Relaxed point defects in Ag2MgSiS4 (I-4)

Each is one defect in a periodic cell, named by the atoms that it adds and removes. Nearby atoms may have rearranged, and its site needn't be the most stable one. Unless it was free, the lattice is the bulk crystal's, which may come from another functional.

One S vacancy (Ag12Mg6S23Si6, charge +2), relaxed in r2SCAN:
47
Lattice="2.8557 -8.5672 -5.3109 2.8557 8.5672 -5.3109 8.5672 -2.8557 5.3109" pbc="T T T"
Ag 5.778 -2.844 -7.976
S 7.002 -4.519 -6.585
S 4.385 4.456 -6.564
S 4.349 -1.304 -6.476
S 10.044 -1.247 -6.493
Si 5.762 -5.75 -5.373
Si 5.649 5.677 -5.367
Ag 8.453 -2.877 -5.332
Si 11.365 -0.039 -5.322
Si 5.119 -0.387 -4.794
S 4.507 1.507 -4.278
S 4.465 6.996 -4.182
S 7.031 -6.902 -4.103
S 4.625 -4.444 -4.129
S 10.203 -4.348 -4.121
S 12.565 -1.306 -4.082
S 10.161 1.258 -4.112
S 6.829 4.415 -4.103
S 6.809 -1.242 -3.97
Mg 6.268 -8.937 -3.196
Ag 2.598 -5.271 -3.129
Ag 3.179 -0.011 -2.786
Mg 11.38 2.841 -2.665
Ag 8.518 5.661 -2.655
Ag 8.746 -5.719 -2.634
Mg 5.766 -2.982 -2.553
Mg 11.381 -2.856 -2.614
Ag 8.617 -0.019 -2.586
Mg 5.76 2.841 -2.592
S 1.697 1.563 -1.291
S 9.829 -7.47 -1.227
S 7.439 -4.08 -1.223
S 4.167 -1.712 -1.203
S 9.878 -1.643 -1.163
S 7.332 1.661 -1.209
S 9.85 4.055 -1.213
Ag 11.165 0.23 -0.065
Ag 5.787 0.021 0.049
Si 8.55 2.908 0.029
Ag 11.263 -5.829 0.118
Si 8.614 -2.845 0.053
Ag 6 -5.311 0.403
S 9.792 -4.096 1.329
S 7.362 -1.601 1.253
S 9.688 1.676 1.349
Mg 8.607 -0.063 2.684
Ag 8.523 -2.763 5.198

One S vacancy (Ag12Mg6S23Si6, charge -2), relaxed in r2SCAN:
47
Lattice="2.8557 -8.5672 -5.3109 2.8557 8.5672 -5.3109 8.5672 -2.8557 5.3109" pbc="T T T"
Ag 5.728 0.134 -10.461
Ag 5.756 -2.877 -8.036
Mg 8.122 0.499 -7.452
S 7.04 -4.607 -6.627
S 4.343 -1.358 -6.575
S 4.498 4.585 -6.556
S 9.984 -1.087 -6.485
Si 6.007 -0.258 -5.594
Si 5.708 -5.736 -5.381
Si 11.334 0.013 -5.258
Ag 3.05 2.826 -5.342
Ag 8.509 -2.909 -5.229
S 4.441 -4.426 -4.302
S 4.785 1.192 -4.334
S 6.791 -7.045 -4.099
S 10.231 -4.471 -4.082
S 10.134 1.355 -4.098
S 6.907 4.51 -4.069
S 12.6 -1.153 -3.966
S 4.567 7.129 -3.985
S 6.808 -1.527 -3.95
Ag 3.134 0.111 -2.797
Mg 5.751 2.786 -2.794
Ag 8.443 -5.731 -2.715
Ag 8.528 -0.146 -2.746
Mg 5.603 -3.141 -2.551
Mg 11.453 -2.881 -2.648
Mg 11.395 2.874 -2.631
Ag 8.477 5.83 -2.576
Ag 3.509 -5.816 -2.212
S 1.613 1.608 -1.333
S 7.332 1.659 -1.284
S 9.761 -7.415 -1.242
S 4.151 -1.661 -1.22
S 9.905 -1.641 -1.177
S 9.848 4.119 -1.188
S 7.356 -4.075 -1.113
Ag 5.462 -5.899 -0.417
Ag 11.206 -5.659 -0.073
Si 8.599 -2.816 0.045
Ag 5.674 0.073 -0.032
Si 8.579 2.854 -0.025
Si 2.833 -2.754 0.067
S 7.361 -1.529 1.232
S 9.78 1.538 1.152
S 9.768 -4.05 1.346
Mg 8.573 0.03 2.663

One S vacancy (Ag12Mg6S23Si6, charge +1, atomic moments summing to 0.6 μB), relaxed in r2SCAN:
47
Lattice="2.8557 -8.5672 -5.3109 2.8557 8.5672 -5.3109 8.5672 -2.8557 5.3109" pbc="T T T"
Ag 5.765 -2.872 -7.95
S 7.017 -4.554 -6.595
S 4.383 -1.273 -6.584
S 10.072 -1.235 -6.498
S 4.395 4.473 -6.55
Si 5.765 -5.739 -5.36
Ag 8.427 -2.873 -5.313
Si 11.378 -0.017 -5.327
Si 5.665 5.678 -5.339
Si 4.909 -0.619 -4.625
S 4.588 1.467 -4.347
S 7.024 -6.9 -4.082
S 4.654 -4.427 -4.107
S 10.208 -4.351 -4.142
S 12.564 -1.28 -4.074
S 6.877 -1.245 -4.071
S 10.166 1.265 -4.108
S 6.824 4.41 -4.061
S 4.466 6.976 -4.146
Mg 6.306 -8.971 -3.225
Ag 2.599 -5.224 -3.144
Ag 3.098 0.015 -2.761
Mg 11.389 2.838 -2.66
Ag 8.535 5.667 -2.659
Ag 8.731 -5.685 -2.624
Mg 11.385 -2.863 -2.611
Mg 5.785 -2.847 -2.602
Ag 8.572 -0.039 -2.621
Mg 5.711 2.762 -2.646
S 9.846 -7.426 -1.212
S 7.381 -4.049 -1.231
S 9.856 -1.643 -1.18
S 1.657 1.588 -1.248
S 7.333 1.668 -1.233
S 9.858 4.054 -1.212
S 4.17 -1.682 -1.134
Ag 11.376 -11.353 -0.065
Si 8.592 -2.841 0.037
Ag 11.26 0.119 0.016
Si 8.553 2.894 0.018
Ag 11.358 -5.749 0.056
Ag 5.8 0.05 0.053
Ag 5.985 -5.313 0.41
S 9.755 -4.099 1.306
S 7.366 -1.581 1.258
S 9.707 1.641 1.298
Mg 8.607 -0.033 2.687

One S vacancy (Ag12Mg6S23Si6, charge -1, atomic moments summing to 0.5 μB), relaxed in r2SCAN:
47
Lattice="2.8557 -8.5672 -5.3109 2.8557 8.5672 -5.3109 8.5672 -2.8557 5.3109" pbc="T T T"
Ag 5.733 -0.001 -10.367
Ag 5.655 -2.663 -8.039
Ag 6.379 1.935 -7.085
S 6.883 -4.457 -6.565
S 4.567 4.494 -6.595
S 4.215 -1.251 -6.496
S 10.16 -1.158 -6.544
Si 5.534 0.171 -5.506
Ag 8.487 -2.769 -5.375
Si 5.692 -5.708 -5.296
Si 11.447 -0.016 -5.262
Ag 2.905 2.973 -5.332
Ag 2.912 -3.039 -5.201
S 6.782 -1.151 -4.261
S 6.986 -7.019 -4.221
S 6.966 4.352 -4.181
S 10.16 -4.408 -4.147
S 10.211 1.289 -4.098
S 12.652 -1.192 -3.954
S 4.388 1.31 -4.035
S 4.675 7.044 -3.983
S 4.475 -4.62 -3.915
Mg 5.668 -2.789 -2.786
Mg 11.357 -2.841 -2.696
Ag 8.484 -0.068 -2.75
Mg 5.645 2.917 -2.688
Ag 8.521 5.659 -2.67
Ag 8.494 -5.724 -2.643
Ag 2.755 -0.025 -2.634
Mg 11.449 2.828 -2.63
Mg 5.741 -8.232 -2.475
S 7.277 -3.934 -1.308
S 7.305 1.728 -1.313
S 9.834 -7.377 -1.218
S 4.146 -1.635 -1.245
S 9.842 -1.587 -1.221
S 1.526 1.66 -1.184
S 9.902 4.091 -1.186
Ag 5.845 -5.998 -0.475
Ag 5.815 -0.026 -0.113
Si 2.903 -2.852 0.01
Si 8.563 -2.816 -0.028
Si 8.549 2.901 -0.033
S 9.714 -4.151 1.179
S 7.373 -1.569 1.239
S 9.727 1.619 1.21
Mg 8.573 0.017 2.659

One S vacancy (Ag12Mg6S23Si6, charge -3, atomic moments summing to 0.5 μB), relaxed in r2SCAN:
47
Lattice="2.8557 -8.5672 -5.3109 2.8557 8.5672 -5.3109 8.5672 -2.8557 5.3109" pbc="T T T"
Ag 5.724 -2.839 -8.072
Mg 8.045 0.521 -7.589
S 7.09 -4.549 -6.671
S 4.369 -1.338 -6.55
S 9.916 -1.052 -6.628
S 4.509 4.495 -6.648
Ag 8.196 2.585 -5.736
Si 6.049 -0.217 -5.538
Si 5.769 -5.677 -5.418
Ag 3.07 2.812 -5.36
Ag 8.548 -2.837 -5.278
Si 11.194 0.047 -5.323
Si 5.695 5.694 -5.285
Ag 3.296 -7.85 -4.43
S 4.51 -4.351 -4.358
S 4.735 1.159 -4.263
S 10.009 1.416 -4.164
S 6.857 -6.983 -4.136
S 10.245 -4.451 -4.113
S 6.961 4.388 -4.127
S 4.589 7.03 -4.066
S 12.421 -1.077 -4
S 6.847 -1.534 -3.9
Mg 5.77 2.755 -2.78
Ag 8.478 -5.662 -2.72
Mg 11.494 -2.889 -2.661
Ag 8.566 -0.132 -2.705
Ag 3.074 0.047 -2.731
Mg 11.348 2.82 -2.638
Ag 8.444 5.734 -2.557
Mg 5.643 -3.167 -2.549
Ag 3.485 -5.906 -2.364
S 9.714 -7.408 -1.26
S 1.636 1.659 -1.32
S 4.157 -1.734 -1.235
S 9.92 -1.674 -1.161
S 7.291 1.605 -1.233
S 9.856 4.081 -1.172
S 7.351 -4.097 -1.079
Ag 11.19 -5.654 -0.127
Ag 5.636 -0.018 -0.002
Si 8.578 2.834 -0.045
Si 8.601 -2.838 0.061
S 9.756 1.512 1.161
S 7.359 -1.566 1.267
S 9.755 -4.093 1.359
Mg 8.547 0.024 2.687

One Ag vacancy (Ag11Mg6S24Si6, charge -1), relaxed in r2SCAN:
47
Lattice="2.8557 -8.5672 -5.3109 2.8557 8.5672 -5.3109 8.5672 -2.8557 5.3109" pbc="T T T"
Ag 5.754 -2.861 -8.049
S 4.44 -1.206 -6.567
S 10.131 -1.138 -6.577
S 6.985 1.181 -6.576
S 4.469 4.483 -6.564
S 7.024 -4.5 -6.544
Si 5.714 -5.709 -5.353
Ag 2.859 -2.851 -5.311
Ag 8.619 -2.832 -5.345
Si 5.71 -0.003 -5.342
Si 11.419 0.002 -5.289
Ag 8.562 2.836 -5.33
Si 5.708 5.705 -5.304
S 12.616 -1.314 -4.175
S 4.488 7.004 -4.199
S 6.907 -6.971 -4.093
S 4.55 -4.416 -4.102
S 10.216 -4.449 -4.088
S 6.916 -1.267 -4.108
S 4.518 1.268 -4.106
S 10.226 1.314 -4.083
S 6.924 4.411 -4.098
Ag 2.834 -5.754 -2.756
Mg 5.668 -8.591 -2.747
Ag 8.563 -5.721 -2.654
Mg 5.737 -2.85 -2.672
Mg 11.45 -2.846 -2.714
Mg 5.721 2.841 -2.664
Ag 2.837 0.035 -2.614
Ag 8.592 -0.002 -2.649
Mg 11.405 2.876 -2.586
Ag 8.575 5.652 -2.585
S 9.838 -7.36 -1.209
S 7.298 -4.038 -1.222
S 4.148 -1.694 -1.243
S 9.869 -1.684 -1.219
S 1.563 1.639 -1.158
S 7.262 1.63 -1.205
S 9.872 4.053 -1.128
Si 8.575 -2.857 0.019
Ag 5.679 -0.033 0.01
Ag 11.415 0.037 0
Si 8.569 2.845 -0.01
S 9.757 -4.141 1.247
S 7.372 -1.594 1.246
S 9.712 1.544 1.253
Mg 8.57 -0.043 2.727

One Si vacancy (Ag12Mg6S24Si5, charge -4), relaxed in r2SCAN:
47
Lattice="2.8557 -8.5672 -5.3109 2.8557 8.5672 -5.3109 8.5672 -2.8557 5.3109" pbc="T T T"
Ag 5.679 -0.039 -10.419
Ag 5.651 -2.763 -7.937
S 4.47 4.537 -6.55
S 6.986 -4.493 -6.528
S 4.366 -1.236 -6.538
S 10.118 -1.231 -6.506
S 7.044 1.127 -6.543
Si 5.713 -5.674 -5.32
Si 11.371 -0.063 -5.256
Ag 8.417 -2.811 -4.873
Ag 2.953 3.043 -4.785
S 6.974 -7.007 -4.192
S 10.196 -4.403 -4.177
S 4.517 -4.404 -4.137
S 6.803 -1.248 -4.054
S 4.505 1.359 -4.146
S 6.932 4.442 -4.109
S 4.598 6.994 -4.062
S 12.574 -1.285 -4.003
S 10.216 1.23 -4.039
Mg 5.576 2.852 -2.767
Ag 8.545 -5.671 -2.672
Mg 5.814 -2.843 -2.726
Ag 8.563 -0.362 -2.685
Ag 2.973 0.169 -2.699
Mg 11.435 2.807 -2.654
Mg 5.725 -8.442 -2.611
Ag 3.049 -5.798 -2.598
Mg 11.431 -2.965 -2.553
S 7.335 1.717 -1.4
S 4.152 -1.684 -1.279
S 9.772 -7.459 -1.244
S 9.877 4.058 -1.228
S 7.32 -4.04 -1.148
S 9.937 -1.661 -1.066
S 1.521 1.645 -1.144
Ag 11.317 -5.688 -0.515
Ag 5.726 -5.799 -0.431
Ag 5.784 0.018 -0.238
Si 8.509 2.872 -0.085
Si 2.897 -2.846 -0.016
Si 8.619 -2.848 0.065
S 7.363 -1.535 1.222
S 9.648 1.613 1.196
S 9.745 -4.122 1.325
Ag 5.694 -2.837 2.651
Mg 8.598 -0.008 2.677

One Si vacancy (Ag12Mg6S24Si5, charge -3, atomic moments summing to 0.7 μB), relaxed in r2SCAN:
47
Lattice="2.8557 -8.5672 -5.3109 2.8557 8.5672 -5.3109 8.5672 -2.8557 5.3109" pbc="T T T"
Ag 5.693 -0.02 -10.445
Ag 5.674 -2.802 -7.944
S 4.458 4.563 -6.553
S 6.996 -4.515 -6.532
S 4.408 -1.267 -6.524
S 10.127 -1.23 -6.499
S 7.017 1.186 -6.545
Si 5.723 -5.701 -5.319
Si 11.39 -0.058 -5.258
Ag 8.396 -2.785 -4.986
Ag 2.975 3.043 -4.92
S 6.96 -7.023 -4.163
S 10.175 -4.4 -4.161
S 4.526 -4.435 -4.118
S 6.853 -1.187 -4.057
S 4.449 1.333 -4.116
S 6.933 4.431 -4.118
S 4.592 6.996 -4.056
S 12.573 -1.288 -3.991
S 10.227 1.252 -4.047
Mg 5.792 -2.813 -2.769
Mg 5.605 2.829 -2.772
Ag 8.55 -5.692 -2.656
Ag 8.639 -0.305 -2.703
Ag 2.908 0.103 -2.697
Mg 5.714 -8.466 -2.584
Ag 2.977 -5.741 -2.589
Mg 11.41 2.842 -2.639
Mg 11.446 -2.991 -2.544
S 7.338 1.705 -1.376
S 4.156 -1.675 -1.28
S 9.796 -7.446 -1.225
S 7.286 -4.027 -1.193
S 1.53 1.641 -1.163
S 9.861 4.077 -1.207
S 9.929 -1.676 -1.093
Ag 11.337 -5.669 -0.4
Ag 5.776 -5.848 -0.326
Ag 5.775 0.022 -0.2
Si 8.506 2.877 -0.061
Si 8.591 -2.854 0.037
Si 2.903 -2.837 -0.01
S 7.362 -1.544 1.215
S 9.667 1.611 1.203
S 9.729 -4.146 1.278
Ag 5.691 -2.844 2.641
Mg 8.591 -0.007 2.67

One interstitial S atom (Ag12Mg6S25Si6, charge -2), loosely relaxed in r2SCAN:
49
Lattice="2.8557 -8.5672 -5.3109 2.8557 8.5672 -5.3109 8.5672 -2.8557 5.3109" pbc="T T T"
Ag 5.876 -2.838 -7.871
Mg 8.589 -0.001 -7.841
S 10.27 -1.187 -6.565
S 4.489 -1.151 -6.529
S 4.292 4.503 -6.533
S 7.121 -4.543 -6.442
S 7.02 1.218 -6.427
Ag 2.934 -2.919 -5.415
Ag 3.144 -8.366 -5.298
Si 5.676 -5.674 -5.322
Ag 8.676 -2.756 -5.264
Si 5.584 5.694 -5.343
Si 5.726 0.008 -5.239
Ag 8.683 2.769 -5.091
S 6.816 4.484 -4.161
S 6.719 -6.983 -4.051
S 4.53 -4.374 -4.086
S 10.343 -4.352 -4.136
S 12.762 -1.268 -4.055
S 4.584 7.059 -4.053
S 6.937 -1.276 -4.016
S 10.312 1.07 -4.007
S 4.508 1.268 -4.032
Ag 8.667 -5.762 -2.827
Mg 11.474 -2.802 -2.687
Ag 2.66 0.079 -2.682
Ag 2.898 -5.641 -2.566
Mg 5.797 -2.917 -2.595
Mg 5.791 2.827 -2.636
Mg 11.204 2.895 -2.615
Ag 8.545 5.443 -2.489
S 8.101 2.333 -2.177
Ag 7.735 -0.158 -1.853
S 3.942 -1.801 -1.446
S 1.536 1.881 -1.374
S 9.927 -7.412 -1.254
S 7.314 -4.237 -1.227
S 9.752 -1.773 -1.243
S 10.126 4.229 -0.907
Ag 5.286 -0.183 -0.348
Si 8.606 2.758 -0.07
Si 8.702 -8.572 0.019
Si 8.601 -3.066 0.041
Ag 11.322 -0.136 -0.016
S 7.11 1.114 0.449
S 9.844 -4.354 1.192
S 10.033 1.671 1.231
S 7.434 -1.984 1.371
Mg 8.442 0.093 2.264

One interstitial S atom (Ag12Mg6S25Si6, charge -1, atomic moments summing to 0.8 μB), loosely relaxed in r2SCAN:
49
Lattice="2.8557 -8.5672 -5.3109 2.8557 8.5672 -5.3109 8.5672 -2.8557 5.3109" pbc="T T T"
Ag 5.89 -2.86 -7.832
Mg 8.545 -0.068 -7.83
S 10.283 -1.225 -6.6
S 4.51 -1.157 -6.493
S 4.321 4.46 -6.537
S 7.14 -4.539 -6.393
S 7.021 1.202 -6.424
Ag 2.916 -2.904 -5.419
Si 5.612 5.659 -5.357
Ag 3.134 -8.368 -5.292
Si 5.656 -5.672 -5.33
Ag 8.655 -2.684 -5.232
Si 5.737 0.02 -5.204
Ag 8.686 2.808 -5.175
S 6.845 4.441 -4.162
S 4.503 -4.374 -4.106
S 10.355 -4.304 -4.124
S 12.745 -1.266 -4.078
S 10.277 1.094 -4.054
S 4.564 7.011 -4.087
S 6.652 -6.978 -3.995
S 4.515 1.284 -4.005
S 6.962 -1.221 -3.933
Ag 8.742 -5.85 -2.899
Ag 2.714 0.041 -2.667
Ag 2.915 -5.682 -2.594
Mg 5.819 -2.964 -2.632
Mg 11.51 -2.777 -2.64
Mg 11.268 2.843 -2.634
Mg 5.789 2.851 -2.618
Ag 8.61 5.421 -2.597
S 8.113 2.279 -2.078
Ag 7.621 -0.14 -1.674
S 3.993 -1.839 -1.432
S 1.553 1.859 -1.396
S 9.94 -7.43 -1.262
S 7.394 -4.27 -1.304
S 9.761 -1.735 -1.251
S 10.121 4.242 -0.979
Ag 5.081 -0.061 -0.275
Si 8.672 -8.581 -0.005
Si 8.625 -3.071 -0.005
Ag 11.339 -0.125 0.004
Si 8.638 2.833 -0.026
S 7.008 1.212 0.474
S 9.844 -4.331 1.196
S 7.399 -1.932 1.235
S 10.008 1.683 1.235
Mg 8.439 0.076 2.257

One interstitial Ag atom (Ag13Mg6S24Si6, charge +1), relaxed in r2SCAN:
49
Lattice="2.8557 -8.5672 -5.3109 2.8557 8.5672 -5.3109 8.5672 -2.8557 5.3109" pbc="T T T"
Ag 5.778 -2.874 -7.967
Mg 8.547 0.018 -7.887
S 10.207 -1.154 -6.566
S 4.5 -1.18 -6.545
S 7.003 1.222 -6.469
S 4.369 4.417 -6.481
S 7.038 -4.456 -6.444
Ag 2.9 -2.809 -5.389
Ag 8.623 -2.723 -5.304
Si 5.723 0.016 -5.275
Si 5.656 5.622 -5.306
Ag 2.965 -8.46 -5.228
Si 5.697 -5.591 -5.246
Ag 2.823 2.827 -5.217
S 10.292 -4.348 -4.151
S 4.473 -4.342 -4.068
S 12.654 -1.24 -4.067
S 10.265 1.291 -4.104
S 6.882 4.406 -4.081
S 4.571 6.999 -4.087
S 6.918 -1.261 -4.043
S 4.513 1.262 -4.038
S 6.854 -6.774 -3.87
Mg 5.848 -2.928 -2.66
Mg 11.503 -2.845 -2.659
Ag 8.746 -0.173 -2.722
Ag 2.905 -5.71 -2.63
Ag 8.807 -5.646 -2.632
Ag 2.843 0.034 -2.615
Mg 11.449 2.823 -2.622
Mg 5.631 2.9 -2.65
Ag 8.491 5.63 -2.618
S 7.546 1.919 -1.492
S 4.059 -1.887 -1.372
S 9.919 -7.38 -1.223
S 7.372 -4.108 -1.184
S 9.922 -1.732 -1.157
S 1.645 1.727 -1.186
S 10.024 4.195 -1.191
Ag 7.174 -0.031 -0.247
Ag 4.418 0.035 -0.073
Si 8.62 -8.546 -0.001
Ag 5.735 -5.689 0.036
Si 8.701 3.006 -0.04
Si 8.671 -2.967 0.055
S 9.767 1.639 1.215
S 9.858 -4.221 1.271
S 7.484 -1.74 1.362
Mg 8.636 0.024 2.676

One interstitial Mg atom (Ag12Mg7S24Si6, charge +2), loosely relaxed in r2SCAN:
49
Lattice="2.8557 -8.5672 -5.3109 2.8557 8.5672 -5.3109 8.5672 -2.8557 5.3109" pbc="T T T"
Ag 5.733 -0.01 -10.575
Ag 5.831 -2.838 -7.928
Mg 8.53 -0.136 -7.858
S 4.431 4.476 -6.578
S 7.085 -4.645 -6.472
S 10.192 -1.262 -6.522
S 4.464 -1.247 -6.537
S 7.001 1.177 -6.536
Si 5.602 -5.759 -5.318
Ag 8.565 -2.726 -5.256
Si 11.44 -0.066 -5.267
Si 5.713 -0.011 -5.329
Ag 2.898 2.848 -5.344
Mg 8.636 -5.829 -4.973
S 6.963 4.451 -4.173
S 4.466 -4.438 -4.149
S 6.887 -1.258 -4.06
S 12.633 -1.324 -4.051
S 4.507 1.253 -4.116
S 10.244 1.266 -4.108
S 4.545 6.967 -4.11
S 6.829 -7.012 -3.998
S 10.327 -4.456 -4.045
Mg 5.803 2.827 -2.86
Ag 2.797 0.013 -2.758
Ag 2.885 -5.745 -2.665
Mg 5.609 -2.818 -2.739
Ag 8.581 -0.019 -2.706
Mg 11.46 -2.81 -2.545
Ag 8.446 -5.756 -2.005
S 4.029 -1.657 -1.323
S 1.56 1.613 -1.252
S 9.93 4.11 -1.278
S 9.897 -7.489 -1.215
S 7.183 -3.887 -1.234
S 9.841 -1.606 -1.224
S 7.352 1.726 -1.183
Ag 5.772 -5.746 -0.072
Ag 11.356 -5.687 -0.078
Si 2.835 -2.886 -0.059
Si 8.559 -2.79 -0.016
Si 8.758 2.912 -0.018
Ag 5.419 -0.406 0.307
S 9.724 -4.126 1.15
S 9.89 1.616 1.218
S 7.421 -1.515 1.253
Mg 8.609 -5.722 2.613
Ag 5.72 -2.842 2.58
Mg 8.662 0.044 2.608

One interstitial Mg atom (Ag12Mg7S24Si6, charge +1, atomic moments summing to 0.4 μB), loosely relaxed in r2SCAN:
49
Lattice="2.8557 -8.5672 -5.3109 2.8557 8.5672 -5.3109 8.5672 -2.8557 5.3109" pbc="T T T"
Ag 5.884 -3.033 -7.881
Mg 8.509 -0.172 -7.856
Ag 5.779 2.811 -7.938
S 4.564 -1.217 -6.641
S 4.452 4.491 -6.56
S 10.215 -1.238 -6.504
S 7.05 1.201 -6.484
S 7.137 -4.668 -6.357
Ag 3.001 -8.458 -5.321
Si 5.487 -5.638 -5.312
Si 5.728 0.002 -5.327
Ag 8.635 -2.743 -5.2
Si 11.461 -0.027 -5.244
S 10.302 -4.509 -4.13
S 4.384 -4.302 -4.118
S 6.876 -1.289 -4.077
S 12.664 -1.308 -4.058
S 4.498 1.24 -4.105
S 10.227 1.245 -4.051
S 6.939 4.495 -4.135
S 4.468 6.956 -4.09
S 6.553 -6.997 -4.029
Mg 5.738 2.876 -2.837
Mg 11.487 -2.902 -2.669
Mg 5.599 -2.769 -2.651
Ag 8.578 -0.117 -2.668
Ag 2.734 0.075 -2.66
Ag 7.992 -6.085 -2.087
S 1.46 1.842 -1.373
S 7.455 1.814 -1.387
S 7.239 -3.93 -1.275
S 9.925 -1.71 -1.275
S 10.005 4.191 -1.296
S 4.046 -1.571 -1.221
S 9.853 -7.354 -1.134
Ag 11.48 -5.579 -0.11
Si 8.782 2.956 -0.122
Ag 5.777 -5.679 0.006
Si 8.663 -2.902 -0.048
Si 2.822 -2.842 -0.032
Ag 11.442 -0.044 -0.042
Mg 5.856 2.322 0.438
Ag 5.53 -0.407 0.507
S 9.868 1.632 1.138
S 9.83 -4.198 1.155
S 7.552 -1.648 1.222
Mg 8.418 0.198 2.482
Mg 8.63 -5.729 2.614
Ag 5.761 -2.793 2.559

One interstitial Si atom (Ag12Mg6S24Si7, charge +4), loosely relaxed in r2SCAN:
49
Lattice="2.8557 -8.5672 -5.3109 2.8557 8.5672 -5.3109 8.5672 -2.8557 5.3109" pbc="T T T"
Ag 5.697 -0.073 -10.56
Ag 5.526 -2.268 -8.385
Ag 5.662 2.803 -7.978
Mg 8.569 -0.138 -7.786
S 10.31 -1.257 -6.604
S 4.416 4.506 -6.591
S 4.373 -1.23 -6.517
S 6.985 1.184 -6.547
S 7.254 -4.554 -6.353
Si 5.643 0.04 -5.351
Si 5.618 -5.703 -5.298
Ag 8.506 -2.16 -5.285
Si 11.472 -0.039 -5.277
Ag 2.878 2.961 -5.334
Si 8.587 -5.724 -5.142
S 7.097 -6.906 -4.157
S 4.411 1.303 -4.167
S 6.97 4.438 -4.245
S 4.668 7.078 -4.163
S 4.484 -4.461 -4.094
S 10.061 -4.547 -4.146
S 12.621 -1.374 -4.087
S 10.236 1.258 -4.123
S 6.713 -1.197 -3.982
Ag 8.729 -0.285 -2.955
Mg 5.738 2.862 -2.993
Ag 2.777 0.056 -2.76
Ag 8.555 5.582 -2.756
Mg 5.629 -2.892 -2.654
Mg 11.465 -2.585 -2.37
Ag 8.52 -5.729 -2.137
S 4.015 -1.643 -1.393
S 9.919 -7.439 -1.173
S 7.241 -3.927 -1.189
S 1.634 1.626 -1.2
S 9.804 4.007 -1.249
S 9.765 -1.508 -1.115
S 7.062 1.661 -1.036
Ag 5.787 -5.765 -0.09
Si 2.856 -2.87 -0.106
Ag 11.391 -5.734 0.018
Si 8.673 2.817 0.017
Si 8.584 -2.837 0.064
Ag 5.703 -0.8 0.068
S 9.777 -4.167 1.185
S 9.817 1.609 1.278
S 7.486 -1.627 1.424
Mg 8.579 -5.719 2.612
Mg 8.655 0.02 2.718

One interstitial Si atom (Ag12Mg6S24Si7, charge +3, atomic moments summing to 0.6 μB), relaxed in r2SCAN:
49
Lattice="2.8557 -8.5672 -5.3109 2.8557 8.5672 -5.3109 8.5672 -2.8557 5.3109" pbc="T T T"
Ag 5.59 -2.236 -8.202
Ag 5.606 2.759 -7.954
Mg 8.489 -0.07 -7.866
S 10.249 -1.202 -6.669
S 6.968 1.207 -6.485
S 4.363 4.41 -6.533
S 4.37 -1.167 -6.416
S 7.293 -4.582 -6.114
Si 5.669 5.61 -5.384
Si 5.623 -5.817 -5.283
Ag 2.904 -2.97 -5.305
Ag 8.447 -2.158 -5.323
Si 5.638 0.102 -5.248
Ag 2.8 2.914 -5.208
Si 8.705 -5.606 -4.713
S 10.374 -4.114 -4.372
S 6.85 -7.261 -4.253
S 12.659 -1.37 -4.178
S 10.255 1.241 -4.167
S 6.919 4.392 -4.154
S 4.608 7.033 -4.191
S 4.482 -4.569 -4.056
S 4.438 1.355 -4.025
S 6.724 -1.158 -3.908
Ag 8.801 -0.31 -2.946
Mg 5.623 -2.929 -2.696
Ag 2.768 -0.022 -2.732
Mg 5.748 2.872 -2.719
Mg 11.464 -2.726 -2.534
Ag 8.238 -5.896 -2.301
S 3.978 -1.771 -1.393
S 1.603 1.712 -1.352
S 9.91 4.011 -1.439
S 9.877 -7.38 -1.253
S 7.255 -3.954 -1.237
S 9.862 -1.578 -1.159
S 7.099 1.769 -0.813
Ag 5.775 -5.722 -0.087
Si 8.62 -8.614 -0.038
Si 8.618 -2.857 0.004
Si 8.773 2.981 -0.036
Ag 5.54 -0.74 0.16
S 9.803 -4.201 1.118
S 7.503 -1.59 1.298
S 9.859 1.763 1.291
Mg 8.674 -5.795 2.548
Ag 5.706 -2.883 2.501
Mg 8.619 0.116 2.588
Ag 8.607 -2.915 5.204

S in place of one Ag atom (Ag11Mg6S25Si6, charge +1), loosely relaxed in r2SCAN:
48
Lattice="2.8557 -8.5672 -5.3109 2.8557 8.5672 -5.3109 8.5672 -2.8557 5.3109" pbc="T T T"
Ag 5.736 -2.735 -8.118
S 6.91 -4.544 -6.638
S 4.428 -1.181 -6.607
S 10.133 -1.163 -6.6
S 4.381 4.514 -6.563
S 6.923 1.282 -6.541
Ag 8.567 -2.859 -5.411
Si 5.687 0.015 -5.358
Si 11.356 0.019 -5.304
Ag 8.493 2.935 -5.284
Si 5.826 -5.658 -5.2
S 3.567 -8.299 -5.076
S 6.907 -1.274 -4.176
S 4.661 7.114 -4.192
S 10.147 -4.456 -4.133
S 4.513 -4.434 -4.106
S 12.523 -1.26 -4.108
S 4.487 1.286 -4.126
S 10.13 1.306 -4.122
S 7.011 -6.953 -4.041
S 6.824 4.512 -4.035
Ag 2.92 -0.17 -2.849
Ag 2.763 -5.698 -2.738
Mg 5.771 -2.852 -2.728
Mg 11.358 -2.88 -2.714
Ag 8.554 -0.051 -2.667
Mg 5.717 2.792 -2.658
Mg 5.729 -8.402 -2.573
Mg 11.301 2.851 -2.64
Ag 8.66 -5.694 -2.541
Ag 8.617 5.593 -2.527
S 4.183 -1.681 -1.285
S 9.878 -7.398 -1.163
S 7.256 -4.058 -1.234
S 9.826 -1.69 -1.211
S 7.241 1.576 -1.209
S 1.737 1.479 -1.101
S 9.834 3.977 -1.092
Si 2.901 -2.914 -0.149
Ag 11.415 -5.632 -0.048
Si 8.534 -2.873 -0.003
Ag 5.713 -0.062 0.03
Ag 11.338 0.019 0.033
Si 8.508 2.791 0.011
S 9.685 -4.184 1.227
S 7.322 -1.649 1.26
S 9.696 1.533 1.314
Mg 8.471 -0.08 2.675
